Relaxed point defects in IrSiS (P21/c)

Each is one defect in a periodic cell, named by the atoms that it adds and removes. Nearby atoms may have rearranged, and its site needn't be the most stable one. Unless it was free, the lattice is the bulk crystal's, which may come from another functional.

One interstitial Ir atom (Ir25S24Si24, charge -3), loosely relaxed in r2SCAN+rVV10:
73
Lattice="1.4458 0 11.0417 8.042 -5.8839 -5.5203 8.042 5.8839 -5.5203" pbc="T T T"
Si 14.747 -0.79 -10.042
Ir 12.903 -0.041 -6.874
Si 15.085 0.733 -6.415
S 12.201 2.215 -6.277
S 9.719 -2.301 -4.777
S 9.738 3.603 -4.794
Si 6.704 -0.798 -4.507
Si 12.545 -0.607 -4.517
Ir 8.922 0.008 -4.398
Ir 14.847 0.112 -4.142
Ir 6.104 2.916 -4.041
Ir 6.064 -2.937 -3.911
Ir 11.864 2.986 -3.88
Si 8.29 -3.72 -3.754
Ir 11.728 -2.826 -3.786
Si 8.319 2.148 -3.816
S 5.282 0.633 -3.537
S 11.046 0.706 -3.488
S 8.617 -0.692 -2.009
Si 5.574 3.736 -2.017
S 8.611 5.238 -2.021
S 14.488 -0.693 -1.89
Si 5.585 -2.219 -1.733
Si 11.407 -2.18 -1.679
Ir 7.899 2.866 -1.714
Si 11.406 3.705 -1.724
Ir 7.787 -3.007 -1.584
Ir 4.964 -0.064 -1.152
Ir 10.785 -0.025 -1.129
Ir 16.693 -0.032 -1.118
Si 7.19 0.78 -1.007
Si 13.025 0.756 -1.005
S 4.202 2.265 -0.91
S 9.959 -3.628 -0.712
S 9.983 2.266 -0.742
Ir 5.901 3.598 0.223
S 8.027 4.056 0.648
S 7.498 -2.297 0.753
S 13.333 -2.289 0.776
Si 4.454 -0.761 1.018
Si 10.299 -0.763 1.025
Ir 12.525 0.02 1.132
Ir 0.873 0.024 1.158
Ir 6.682 -0.026 1.165
Ir 9.696 -2.915 1.607
Ir 9.777 2.956 1.67
Si 6.061 -3.688 1.788
Si 11.916 -3.714 1.753
Si 5.904 2.023 1.84
Si 11.958 2.159 1.753
S 14.714 0.646 1.913
S 3.026 0.689 2.007
S 8.87 0.669 2.009
S 8.998 -5.182 2.087
S 6.414 -0.693 3.52
S 12.147 -0.682 3.467
Si 9.234 -2.197 3.781
Si 9.259 3.702 3.791
Ir 5.589 -2.955 3.943
Ir 11.447 -2.982 3.917
Ir 11.486 2.89 3.932
Ir 5.613 2.874 3.964
Ir 8.583 -0.059 4.371
Ir 2.748 -0.038 4.399
Si 4.968 0.747 4.514
Si 10.81 0.744 4.485
S 7.806 2.25 4.709
S 7.8 -3.621 4.773
S 5.341 -2.286 6.291
Si 2.301 -0.758 6.556
Ir 4.536 0.018 6.673
S 4.251 -0.692 9.032
Si 2.829 0.755 10.04

One interstitial Ir atom (Ir25S24Si24, charge +2, atomic moments summing to 0.9 μB), loosely relaxed in r2SCAN+rVV10:
73
Lattice="1.4458 0 11.0417 8.042 -5.8839 -5.5203 8.042 5.8839 -5.5203" pbc="T T T"
Si 14.723 -0.751 -10.039
S 13.278 0.69 -9.043
Ir 13.001 0.04 -6.691
Si 15.241 0.765 -6.553
S 12.178 2.291 -6.26
S 9.703 -2.27 -4.779
S 9.729 3.606 -4.807
Si 6.685 -0.767 -4.5
Si 12.532 -0.78 -4.532
Ir 8.931 0.016 -4.401
Ir 14.773 0.04 -4.398
Ir 11.858 -2.954 -3.909
Ir 6.055 -2.92 -3.917
Ir 11.888 2.938 -3.897
Ir 6.064 2.99 -3.903
Si 8.28 -3.727 -3.795
Si 8.31 2.166 -3.835
S 11.095 0.641 -3.507
S 5.258 0.67 -3.491
S 8.685 -0.728 -2.065
S 8.684 5.208 -2.061
S 14.464 -0.685 -2.023
Si 5.592 -2.215 -1.756
Si 5.738 3.918 -1.832
Si 11.422 -2.192 -1.719
Ir 7.958 2.953 -1.693
Si 11.446 3.681 -1.724
Ir 7.838 -2.984 -1.631
Ir 16.625 -0.036 -1.156
Ir 4.944 -0.065 -1.119
Ir 10.808 -0.05 -1.143
Si 7.289 0.625 -1.063
Si 13.038 0.748 -1.019
S 9.998 -3.639 -0.739
S 10.04 2.244 -0.718
S 3.795 2.042 -0.627
Ir 5.925 2.326 -0.136
S 7.641 3.74 0.636
S 7.531 -2.316 0.737
S 13.373 -2.269 0.782
Si 4.482 -0.828 1.044
Si 10.344 -0.787 1.023
Ir 0.879 0.016 1.127
Ir 12.565 0.022 1.143
Ir 6.757 -0.085 1.169
Ir 9.692 -2.933 1.602
Ir 9.697 2.952 1.613
Si 11.925 -3.72 1.736
Si 11.932 2.17 1.733
Si 6.073 -3.724 1.75
S 8.888 -5.223 2.017
S 8.916 0.639 2.033
S 3.044 0.618 2.051
Si 5.985 1.873 2.078
S 6.44 -0.71 3.536
S 12.266 -0.665 3.493
Si 9.194 -2.187 3.765
Si 9.223 3.7 3.772
Ir 5.627 -2.988 3.911
Ir 11.419 -2.965 3.89
Ir 11.464 2.915 3.896
Ir 5.627 2.91 3.983
Ir 2.773 -0.051 4.39
Ir 8.596 -0.038 4.381
Si 10.83 0.761 4.481
Si 4.994 0.735 4.561
S 7.788 -3.625 4.781
S 7.817 2.262 4.81
S 5.33 -2.282 6.265
Si 2.298 -0.778 6.558
Ir 4.53 0.008 6.694
S 4.231 -0.698 9.022
Si 2.75 0.743 9.999

One interstitial Ir atom (Ir25S24Si24, charge -2, atomic moments summing to 0.8 μB), loosely relaxed in r2SCAN+rVV10:
73
Lattice="1.4458 0 11.0417 8.042 -5.8839 -5.5203 8.042 5.8839 -5.5203" pbc="T T T"
Si 14.743 -0.787 -10.043
S 13.274 0.646 -9.09
Ir 12.943 -0.024 -6.813
Si 15.146 0.755 -6.475
S 12.204 2.233 -6.266
S 9.713 -2.297 -4.784
S 9.735 3.604 -4.795
Si 6.7 -0.795 -4.508
Si 12.502 -0.636 -4.484
Ir 8.92 0.008 -4.394
Ir 14.843 0.119 -4.238
Ir 6.094 2.923 -4.028
Ir 6.063 -2.936 -3.909
Ir 11.864 2.987 -3.879
Si 8.288 -3.718 -3.767
Ir 11.725 -2.847 -3.77
Si 8.315 2.149 -3.818
S 5.276 0.633 -3.534
S 11.042 0.713 -3.474
S 8.623 -0.686 -2.012
Si 5.575 3.738 -2
S 8.618 5.232 -2.038
S 14.479 -0.687 -1.928
Si 5.59 -2.212 -1.735
Si 11.406 -2.177 -1.663
Ir 7.893 2.869 -1.716
Si 11.409 3.704 -1.721
Ir 7.806 -2.992 -1.6
Ir 4.964 -0.062 -1.153
Ir 10.786 -0.022 -1.119
Ir 16.673 -0.029 -1.127
Si 7.193 0.773 -1.01
Si 13.029 0.755 -1.004
S 4.19 2.254 -0.9
S 9.966 -3.626 -0.706
S 9.985 2.266 -0.735
Ir 5.877 3.58 0.239
S 7.513 -2.292 0.744
S 8.008 4.027 0.656
S 13.339 -2.29 0.764
Si 4.458 -0.762 1.016
Si 10.309 -0.762 1.037
Ir 0.872 0.024 1.148
Ir 12.541 0.017 1.141
Ir 6.69 -0.034 1.163
Ir 9.691 -2.917 1.618
Si 11.918 -3.718 1.75
Ir 9.775 2.957 1.674
Si 6.061 -3.679 1.771
Si 5.907 1.996 1.841
Si 11.961 2.159 1.757
S 3.02 0.686 2.014
S 8.874 0.669 2.013
S 8.953 -5.178 2.078
S 6.421 -0.696 3.52
S 12.18 -0.684 3.48
Si 9.229 -2.193 3.788
Si 9.255 3.704 3.795
Ir 5.596 -2.961 3.936
Ir 11.445 -2.976 3.91
Ir 11.485 2.894 3.932
Ir 5.607 2.874 3.953
Ir 8.587 -0.054 4.372
Ir 2.747 -0.035 4.395
Si 4.972 0.742 4.517
Si 10.816 0.747 4.488
S 7.802 2.251 4.717
S 7.794 -3.621 4.778
S 5.338 -2.287 6.286
Si 2.296 -0.759 6.554
Ir 4.53 0.015 6.674
S 4.247 -0.689 9.031
Si 2.818 0.756 10.031

One interstitial Si atom (Ir24S24Si25, charge +2), loosely relaxed in r2SCAN+rVV10:
73
Lattice="1.4458 0 11.0417 8.042 -5.8839 -5.5203 8.042 5.8839 -5.5203" pbc="T T T"
S 13.234 0.696 -9.027
Ir 12.994 0.004 -6.684
Si 15.244 0.778 -6.578
S 12.162 2.286 -6.252
S 9.698 -2.268 -4.778
S 9.687 3.613 -4.8
Si 6.676 -0.763 -4.489
Si 12.512 -0.727 -4.521
Ir 8.905 0.036 -4.382
Ir 14.754 0.037 -4.407
Ir 6.008 -2.893 -3.9
Ir 11.949 -2.941 -3.912
Ir 11.899 2.946 -3.894
Ir 6.021 2.969 -3.906
Si 8.235 -3.718 -3.799
Si 8.27 2.182 -3.809
S 5.24 0.669 -3.462
S 11.062 0.668 -3.504
S 14.434 -0.646 -2.057
S 8.698 5.279 -2.125
S 8.591 -0.651 -2.041
Si 5.67 3.813 -1.798
Si 5.546 -2.168 -1.734
Si 11.448 -2.17 -1.721
Ir 7.833 2.944 -1.651
Si 11.4 3.677 -1.7
Ir 7.793 -2.945 -1.627
Ir 10.775 -0.03 -1.155
Ir 16.567 -0.024 -1.186
Ir 4.834 0.019 -1.079
Si 7.192 0.807 -1.031
Si 13.005 0.78 -1.034
S 9.976 -3.614 -0.756
S 4.163 2.388 -0.806
S 9.977 2.252 -0.73
Si 2.881 0.837 0.55
S 7.538 -2.269 0.717
S 13.36 -2.257 0.726
S 7.557 3.651 0.699
Si 10.324 -0.763 1.014
Si 16.065 -0.754 1
Ir 0.74 0.012 1.037
Si 4.698 -0.902 1.095
Ir 12.548 0.042 1.124
Ir 6.819 0.055 1.107
Ir 9.687 -2.906 1.603
Ir 9.689 2.961 1.626
Si 6.09 -3.708 1.743
Si 11.921 -3.687 1.708
Si 6.196 2.223 1.74
Si 11.922 2.187 1.734
S 8.87 -5.204 2.005
S 8.925 0.671 2.048
S 3.746 0.645 2.482
S 6.467 -0.664 3.513
S 12.254 -0.647 3.489
Si 9.208 -2.168 3.772
Si 9.209 3.709 3.777
Ir 5.61 -2.957 3.902
Ir 11.444 -2.933 3.877
Ir 11.453 2.927 3.903
Ir 5.661 2.958 3.907
Ir 2.718 -0.046 4.449
Ir 8.599 -0.022 4.393
Si 5.063 0.788 4.527
Si 10.827 0.777 4.501
S 7.762 -3.597 4.781
S 7.796 2.274 4.796
S 5.306 -2.259 6.246
Si 2.265 -0.778 6.566
Ir 4.526 0.039 6.659
S 4.186 -0.666 8.959
Si 2.661 0.788 9.842

One interstitial Si atom (Ir24S24Si25, charge +4), loosely relaxed in r2SCAN+rVV10:
73
Lattice="1.4458 0 11.0417 8.042 -5.8839 -5.5203 8.042 5.8839 -5.5203" pbc="T T T"
Si 14.731 -0.756 -10.047
S 13.305 0.681 -9.038
Ir 13.036 -0.042 -6.678
Si 15.184 -0.949 -6.425
S 12.201 2.296 -6.272
S 9.724 -2.244 -4.799
S 9.757 3.635 -4.817
Si 6.7 -0.743 -4.528
Si 12.479 -0.746 -4.447
Ir 8.938 0.047 -4.4
Ir 14.804 0.063 -4.347
Ir 6.068 -2.886 -3.917
Ir 11.888 -2.892 -3.898
Si 8.297 2.193 -3.878
Ir 6.052 2.959 -3.948
Ir 11.92 2.984 -3.91
Si 8.295 -3.672 -3.802
S 5.255 0.673 -3.522
S 11.1 0.707 -3.5
S 8.674 -0.608 -2.053
S 8.823 5.192 -2.144
S 14.473 -0.634 -1.999
Si 5.408 3.54 -1.85
Si 5.579 -2.097 -1.802
Si 11.437 -2.155 -1.719
Ir 7.855 2.862 -1.661
Si 11.466 3.733 -1.737
Ir 7.844 -2.816 -1.638
Ir 16.645 -0.005 -1.152
Ir 4.941 -0.003 -1.144
Ir 10.817 -0.002 -1.139
Si 7.18 0.722 -1.026
Si 13.041 0.804 -1.005
S 10.011 2.276 -0.753
Si 6.822 -4.511 -0.735
S 10.005 -3.58 -0.748
S 4.098 2.247 -0.705
S 13.383 -2.254 0.714
S 7.583 -2.192 0.762
S 7.562 3.551 0.881
Si 4.487 -0.745 1.021
Si 10.354 -0.744 1.021
Ir 6.724 0.04 1.147
Ir 12.594 0.04 1.144
Ir 0.892 0.062 1.108
Ir 9.712 -2.896 1.61
Ir 9.738 2.977 1.604
Si 11.942 -3.693 1.722
Si 11.966 2.187 1.726
Si 6.12 -3.593 1.783
Si 6.011 2.116 1.784
S 8.924 -5.19 2.039
S 3.051 0.697 2.015
S 8.916 0.683 2.015
S 12.284 -0.67 3.486
S 6.453 -0.643 3.506
Si 9.242 -2.154 3.776
Si 9.254 3.731 3.777
Ir 5.648 -2.937 3.924
Ir 11.475 -2.945 3.888
Ir 5.632 2.944 3.898
Ir 11.477 2.934 3.89
Ir 2.794 0 4.379
Ir 8.617 -0.005 4.362
Si 5.025 0.79 4.509
Si 10.838 0.789 4.481
S 7.813 -3.589 4.786
S 7.81 2.293 4.755
S 5.348 -2.252 6.257
Si 2.333 -0.755 6.545
Ir 4.543 0.047 6.659
S 4.232 -0.647 9.003
Si 2.791 0.791 9.984

One interstitial Si atom (Ir24S24Si25, charge -2), loosely relaxed in r2SCAN+rVV10:
73
Lattice="1.4458 0 11.0417 8.042 -5.8839 -5.5203 8.042 5.8839 -5.5203" pbc="T T T"
Si 14.773 -0.805 -9.987
S 13.319 0.613 -8.989
Ir 13.027 -0.1 -6.638
Si 15.242 0.738 -6.523
S 12.214 2.255 -6.279
S 9.851 -2.355 -4.772
S 9.767 3.602 -4.781
Si 6.765 -0.843 -4.524
Si 12.549 -0.811 -4.46
Ir 8.978 -0.01 -4.369
Ir 14.783 0.04 -4.349
Ir 6.108 -2.964 -3.915
Ir 6.171 2.929 -3.95
Ir 11.944 3.001 -3.945
Si 8.342 -3.72 -3.765
Ir 11.942 -2.939 -3.776
Si 8.349 2.142 -3.776
S 11.125 0.674 -3.476
S 8.636 -0.696 -1.997
S 14.44 -0.652 -1.977
S 8.653 5.185 -2.008
Si 5.601 -2.19 -1.757
S 3.917 2.206 -1.817
Si 11.441 3.714 -1.765
Si 11.4 -2.159 -1.668
Ir 7.968 2.821 -1.652
Si 5.722 3.616 -1.66
Ir 7.83 -2.984 -1.604
Ir 4.817 -0.01 -1.437
Ir 10.795 -0.018 -1.094
Ir 16.604 -0.043 -1.105
Si 7.131 0.695 -0.969
Si 13.017 0.779 -0.995
S 9.972 -3.617 -0.715
S 10.028 2.292 -0.706
Si 5.1 1.9 -0.029
S 13.35 -2.277 0.8
S 7.513 -2.214 0.774
Si 4.633 -0.713 0.868
S 7.616 3.654 0.891
Si 10.349 -0.758 1.059
Ir 0.91 0.019 1.15
Ir 12.59 0.03 1.166
Ir 6.828 0.088 1.324
Ir 9.651 -2.905 1.614
Si 6.094 -3.687 1.743
Si 11.878 -3.715 1.71
Ir 9.757 2.987 1.662
Si 11.958 2.175 1.753
Si 6.268 2.255 1.947
S 8.87 -5.202 2.045
S 3.105 0.633 2.014
S 9.038 0.684 2.08
S 12.265 -0.674 3.531
S 6.454 -0.657 3.592
Si 9.131 -2.185 3.803
Si 9.234 3.707 3.809
Ir 5.614 -2.966 3.921
Ir 11.272 -2.962 3.909
Ir 11.466 2.911 3.929
Ir 5.601 2.946 4.022
Ir 2.761 -0.032 4.368
Ir 8.635 -0.034 4.41
Si 4.985 0.772 4.505
Si 10.862 0.757 4.523
S 7.743 -3.634 4.798
S 7.812 2.285 4.785
S 5.334 -2.282 6.282
Si 2.267 -0.749 6.545
Ir 4.476 0.014 6.626
S 6.753 0.579 7.314
S 4.071 -0.685 8.954
Si 2.723 0.76 10.028

One interstitial Si atom (Ir24S24Si25, charge -4), loosely relaxed in r2SCAN+rVV10:
73
Lattice="1.4458 0 11.0417 8.042 -5.8839 -5.5203 8.042 5.8839 -5.5203" pbc="T T T"
Si 14.685 -0.76 -10.052
S 13.254 0.672 -9.041
Ir 10.117 -3.022 -6.925
Ir 13.015 -0.011 -6.688
Si 15.241 0.758 -6.577
S 12.183 2.309 -6.286
S 9.702 3.65 -4.796
S 9.756 -2.245 -4.601
Si 6.699 -0.798 -4.53
Si 12.515 -0.811 -4.524
Ir 8.919 0.04 -4.35
Ir 14.731 0.053 -4.403
Ir 6.041 -2.929 -3.948
Ir 6.111 2.976 -3.943
Ir 11.865 3.027 -3.923
Si 8.279 -3.718 -3.799
Si 8.306 2.198 -3.801
Ir 11.904 -2.919 -3.715
S 5.23 0.602 -3.589
S 11.101 0.693 -3.513
S 8.682 5.27 -2.103
S 8.644 -0.66 -1.999
S 14.399 -0.648 -2.032
Si 5.592 -2.156 -1.788
Si 5.715 3.8 -1.815
Ir 7.79 -2.983 -1.66
Si 11.396 3.702 -1.717
Si 11.448 -2.167 -1.61
Ir 7.897 2.94 -1.639
Ir 5.12 0.027 -1.288
Ir 16.518 -0.036 -1.192
S 4.376 2.273 -1.214
Ir 10.79 -0.025 -1.112
Si 7.245 0.784 -1.004
Si 13 0.788 -1.008
S 9.931 -3.64 -0.801
S 9.998 2.27 -0.714
Si 2.917 1.172 0.456
S 7.396 -2.252 0.692
S 7.523 3.638 0.743
S 13.328 -2.281 0.831
Si 4.522 -0.695 0.949
Si 10.307 -0.789 1.021
Ir 0.775 0.041 1.054
Ir 12.545 0.041 1.16
Ir 6.79 0.073 1.163
Ir 9.572 -2.902 1.442
Ir 9.667 2.961 1.641
Si 6.041 -3.67 1.709
Si 11.901 2.184 1.743
Si 6.089 2.222 1.76
Si 11.771 -3.667 1.853
S 8.823 -5.174 1.99
S 8.918 0.649 2.039
S 3.706 0.653 2.558
S 6.469 -0.664 3.543
S 12.265 -0.7 3.551
Si 9.36 -2.252 3.689
Si 9.181 3.698 3.786
Ir 5.595 -2.954 3.892
Ir 11.424 2.911 3.908
Ir 5.668 2.961 4.005
Ir 8.656 -0.08 4.366
Ir 2.655 -0.076 4.498
Si 5.003 0.789 4.503
Si 10.842 0.752 4.522
S 7.775 -3.594 4.727
S 7.806 2.245 4.775
S 5.287 -2.259 6.254
Si 2.228 -0.763 6.619
Ir 4.456 0.056 6.659
S 4.052 -0.673 8.924
Si 2.647 0.736 9.877

One interstitial Si atom (Ir24S24Si25, charge +1, atomic moments summing to 0.8 μB), loosely relaxed in r2SCAN+rVV10:
73
Lattice="1.4458 0 11.0417 8.042 -5.8839 -5.5203 8.042 5.8839 -5.5203" pbc="T T T"
S 13.235 0.701 -9.027
Ir 12.997 0.007 -6.688
Si 15.245 0.777 -6.579
S 12.171 2.3 -6.256
S 9.704 -2.27 -4.781
S 9.681 3.617 -4.795
Si 6.667 -0.749 -4.489
Si 12.51 -0.732 -4.527
Ir 8.906 0.036 -4.384
Ir 14.749 0.042 -4.409
Ir 6.01 -2.886 -3.899
Ir 11.948 -2.945 -3.916
Ir 6.018 2.969 -3.912
Ir 11.898 2.951 -3.896
Si 8.242 -3.712 -3.799
Si 8.265 2.182 -3.808
S 5.218 0.668 -3.501
S 11.066 0.669 -3.508
S 14.425 -0.643 -2.057
S 8.69 5.279 -2.122
S 8.607 -0.656 -2.04
Si 5.66 3.806 -1.797
Si 11.446 -2.174 -1.725
Si 5.567 -2.149 -1.729
Ir 7.833 2.942 -1.65
Si 11.393 3.679 -1.703
Ir 7.806 -2.947 -1.628
Ir 10.778 -0.035 -1.153
Ir 16.554 -0.025 -1.191
Ir 4.927 0.017 -1.056
Si 7.197 0.795 -1.037
Si 13.003 0.783 -1.034
S 4.18 2.376 -0.801
S 9.978 -3.617 -0.749
S 9.974 2.251 -0.731
Si 2.882 0.773 0.565
S 7.538 -2.267 0.721
S 13.356 -2.255 0.724
S 7.552 3.649 0.701
Si 10.326 -0.763 1.015
Si 16.062 -0.756 0.997
Ir 0.724 0.028 1.036
Si 4.675 -0.878 1.094
Ir 12.548 0.045 1.126
Ir 6.828 0.052 1.122
Ir 9.686 -2.908 1.605
Ir 9.684 2.959 1.625
Si 6.085 -3.702 1.74
Si 11.92 -3.689 1.705
Si 6.193 2.218 1.74
Si 11.919 2.191 1.737
S 8.86 -5.205 2.005
S 8.931 0.667 2.047
S 3.743 0.645 2.508
S 6.469 -0.661 3.518
S 12.257 -0.649 3.492
Si 9.215 -2.171 3.776
Si 9.205 3.713 3.774
Ir 5.607 -2.955 3.904
Ir 11.451 -2.938 3.877
Ir 11.446 2.932 3.903
Ir 5.658 2.962 3.907
Ir 8.606 -0.026 4.392
Ir 2.702 -0.052 4.46
Si 5.062 0.791 4.522
Si 10.83 0.779 4.501
S 7.763 -3.596 4.782
S 7.798 2.276 4.788
S 5.303 -2.255 6.246
Si 2.265 -0.778 6.583
Ir 4.515 0.044 6.638
S 4.174 -0.66 8.944
Si 2.663 0.777 9.842

One interstitial Si atom (Ir24S24Si25, charge +3, atomic moments summing to 0.8 μB), loosely relaxed in r2SCAN+rVV10:
73
Lattice="1.4458 0 11.0417 8.042 -5.8839 -5.5203 8.042 5.8839 -5.5203" pbc="T T T"
Si 14.732 -0.758 -10.046
S 13.294 0.68 -9.085
Ir 12.993 -0.072 -6.764
Si 15.151 -0.959 -6.373
S 12.201 2.285 -6.277
S 9.726 -2.249 -4.793
S 9.76 3.635 -4.815
Si 6.705 -0.748 -4.526
Si 12.528 -0.732 -4.493
Ir 8.94 0.046 -4.408
Ir 14.838 0.061 -4.264
Ir 6.059 2.952 -3.965
Ir 6.069 -2.889 -3.92
Ir 11.897 -2.883 -3.911
Si 8.3 2.19 -3.882
Ir 11.919 2.986 -3.91
Si 8.292 -3.677 -3.784
S 5.264 0.673 -3.523
S 11.108 0.695 -3.52
S 8.665 -0.626 -2.055
S 8.8 5.19 -2.113
S 14.489 -0.63 -1.957
Si 5.427 3.546 -1.866
Si 5.571 -2.107 -1.798
Si 11.434 -2.154 -1.733
Ir 7.867 2.855 -1.681
Si 11.461 3.734 -1.74
Ir 7.817 -2.838 -1.614
Ir 10.814 -0.002 -1.154
Ir 4.943 -0.006 -1.145
Ir 16.668 -0.007 -1.138
Si 7.185 0.726 -1.035
Si 13.036 0.81 -1.013
S 9.997 -3.58 -0.752
S 10.002 2.282 -0.753
Si 6.764 -4.543 -0.699
S 4.108 2.253 -0.718
S 13.377 -2.253 0.716
S 7.579 -2.19 0.77
S 7.563 3.597 0.94
Si 4.49 -0.743 1.023
Si 10.344 -0.739 1.008
Ir 12.574 0.044 1.124
Ir 0.893 0.06 1.123
Ir 6.727 0.051 1.143
Ir 9.722 -2.89 1.606
Ir 9.743 2.983 1.605
Si 11.946 -3.688 1.723
Si 11.965 2.191 1.722
Si 6.121 -3.605 1.789
Si 6.016 2.131 1.78
S 3.054 0.699 2.019
S 8.912 0.688 2.012
S 8.983 -5.189 2.055
S 12.242 -0.664 3.464
S 6.447 -0.638 3.502
Si 9.243 -2.154 3.773
Si 9.261 3.731 3.782
Ir 5.642 -2.93 3.926
Ir 11.472 -2.947 3.892
Ir 5.627 2.947 3.901
Ir 11.479 2.934 3.89
Ir 2.792 -0.003 4.385
Ir 8.609 -0.007 4.361
Si 5.019 0.794 4.503
Si 10.834 0.786 4.473
S 7.808 2.293 4.743
S 7.818 -3.588 4.78
S 5.352 -2.249 6.259
Si 2.345 -0.747 6.555
Ir 4.556 0.052 6.656
S 4.239 -0.648 9.006
Si 2.804 0.789 9.997

One interstitial S atom (Ir24S25Si24, charge +2), loosely relaxed in r2SCAN+rVV10:
73
Lattice="1.4458 0 11.0417 8.042 -5.8839 -5.5203 8.042 5.8839 -5.5203" pbc="T T T"
S 13.229 0.696 -9.027
Ir 12.999 0.004 -6.69
Si 15.233 0.788 -6.566
S 12.173 2.307 -6.27
S 9.694 -2.263 -4.808
S 9.675 3.598 -4.796
Si 6.672 -0.763 -4.51
Si 12.514 -0.739 -4.522
Ir 8.907 0.026 -4.39
Ir 14.743 0.04 -4.397
Ir 11.893 -2.969 -3.936
Ir 6.014 -2.9 -3.918
Ir 6.019 2.967 -3.932
Ir 11.885 2.992 -3.916
Si 8.213 -3.68 -3.795
Si 8.259 2.171 -3.807
S 5.224 0.658 -3.516
S 11.076 0.676 -3.518
S 8.674 5.279 -2.072
S 8.632 -0.661 -2.047
S 14.434 -0.651 -2.05
Si 5.586 -2.158 -1.759
Si 5.63 3.778 -1.793
Si 11.434 -2.168 -1.742
Ir 7.84 2.946 -1.66
Si 11.394 3.686 -1.711
Ir 7.817 -2.949 -1.629
Ir 5.031 0.005 -1.188
Ir 10.785 -0.029 -1.164
Ir 16.582 -0.011 -1.18
Si 7.231 0.792 -1.059
Si 13.005 0.786 -1.035
S 4.223 2.362 -0.856
S 9.981 -3.602 -0.73
S 9.975 2.261 -0.735
S 7.539 -2.264 0.724
S 13.35 -2.261 0.712
S 7.545 3.654 0.691
S 2.741 0.735 0.86
Si 4.649 -0.845 0.975
Si 10.324 -0.761 1.006
Si 16.035 -0.766 1.002
Ir 0.691 0.035 1.096
Ir 12.544 0.04 1.124
Ir 6.812 0.053 1.101
Ir 9.689 -2.905 1.611
Ir 9.679 2.959 1.627
Si 6.075 -3.692 1.73
Si 11.921 -3.684 1.716
Si 6.184 2.22 1.7
Si 11.914 2.185 1.735
S 8.856 -5.203 2.017
S 8.919 0.666 2.034
S 3.8 0.678 2.614
S 6.47 -0.671 3.507
S 12.261 -0.651 3.484
Si 9.221 -2.167 3.776
Si 9.212 3.719 3.774
Ir 5.6 -2.949 3.892
Ir 11.46 -2.94 3.883
Ir 5.652 2.945 3.878
Ir 11.446 2.93 3.9
Ir 8.605 -0.02 4.376
Ir 2.719 -0.03 4.458
Si 10.832 0.777 4.492
Si 5.128 0.775 4.582
S 7.758 -3.592 4.767
S 7.791 2.279 4.778
S 5.295 -2.266 6.247
Si 2.251 -0.785 6.592
Ir 4.51 0.037 6.673
S 4.193 -0.656 8.996
Si 2.7 0.789 9.876

One interstitial S atom (Ir24S25Si24, charge +4), relaxed in r2SCAN+rVV10:
73
Lattice="1.4458 0 11.0417 8.042 -5.8839 -5.5203 8.042 5.8839 -5.5203" pbc="T T T"
Si 14.742 -0.775 -10.034
S 13.286 0.657 -9.025
Ir 13.01 -0.02 -6.672
Si 15.249 0.771 -6.566
S 12.2 2.274 -6.264
S 8.973 -2.27 -5.394
S 9.754 3.592 -4.792
Si 12.613 -0.771 -4.506
Si 6.594 -0.728 -4.481
Ir 8.933 -0.041 -4.366
Ir 14.814 0.038 -4.402
Ir 5.996 -2.908 -3.888
Ir 12.069 -2.948 -3.872
Ir 11.912 2.949 -3.918
Ir 6.072 2.958 -3.914
Si 8.124 -3.84 -3.82
Si 8.306 2.185 -3.784
S 10.013 -2.231 -3.621
S 5.226 0.696 -3.475
S 11.134 0.66 -3.497
S 14.508 -0.653 -2.034
S 8.655 5.225 -2.046
S 8.578 -0.569 -1.915
Si 5.563 -2.157 -1.719
Si 5.582 3.713 -1.741
Si 11.433 3.694 -1.742
Ir 7.823 -2.942 -1.635
Si 11.515 -2.158 -1.592
Ir 7.819 2.941 -1.621
Ir 4.941 -0.012 -1.128
Ir 10.804 -0.008 -1.132
Ir 16.656 -0.02 -1.147
Si 7.135 0.842 -1.009
Si 13.05 0.763 -1.034
S 10.008 -3.617 -0.738
S 4.099 2.317 -0.706
S 10.001 2.278 -0.742
S 7.551 -2.291 0.711
S 13.401 -2.276 0.722
S 7.596 3.633 0.712
Si 4.519 -0.79 1.02
Si 10.345 -0.754 1.03
Ir 0.904 0.016 1.119
Ir 6.766 0.014 1.124
Ir 12.584 0.028 1.129
Ir 9.7 -2.923 1.586
Ir 9.72 2.967 1.616
Si 6.106 -3.711 1.709
Si 11.964 -3.748 1.67
Si 6.263 2.175 1.736
Si 11.946 2.167 1.727
S 8.922 -5.221 2.012
S 3.105 0.629 2.008
S 8.912 0.669 2.025
S 6.435 -0.663 3.465
S 12.289 -0.677 3.486
Si 9.091 -2.175 3.676
Ir 11.502 -2.985 3.806
Si 9.253 3.714 3.783
Ir 5.627 -2.971 3.879
Ir 5.674 2.923 3.91
Ir 11.48 2.904 3.905
Ir 2.764 -0.037 4.355
Ir 8.565 -0.005 4.384
Si 5.004 0.762 4.473
Si 10.832 0.765 4.484
S 7.749 -3.62 4.755
S 7.818 2.278 4.793
S 5.315 -2.287 6.233
Si 2.306 -0.77 6.524
Ir 4.546 -0.002 6.623
S 4.251 -0.696 8.985
Si 2.832 0.722 9.956
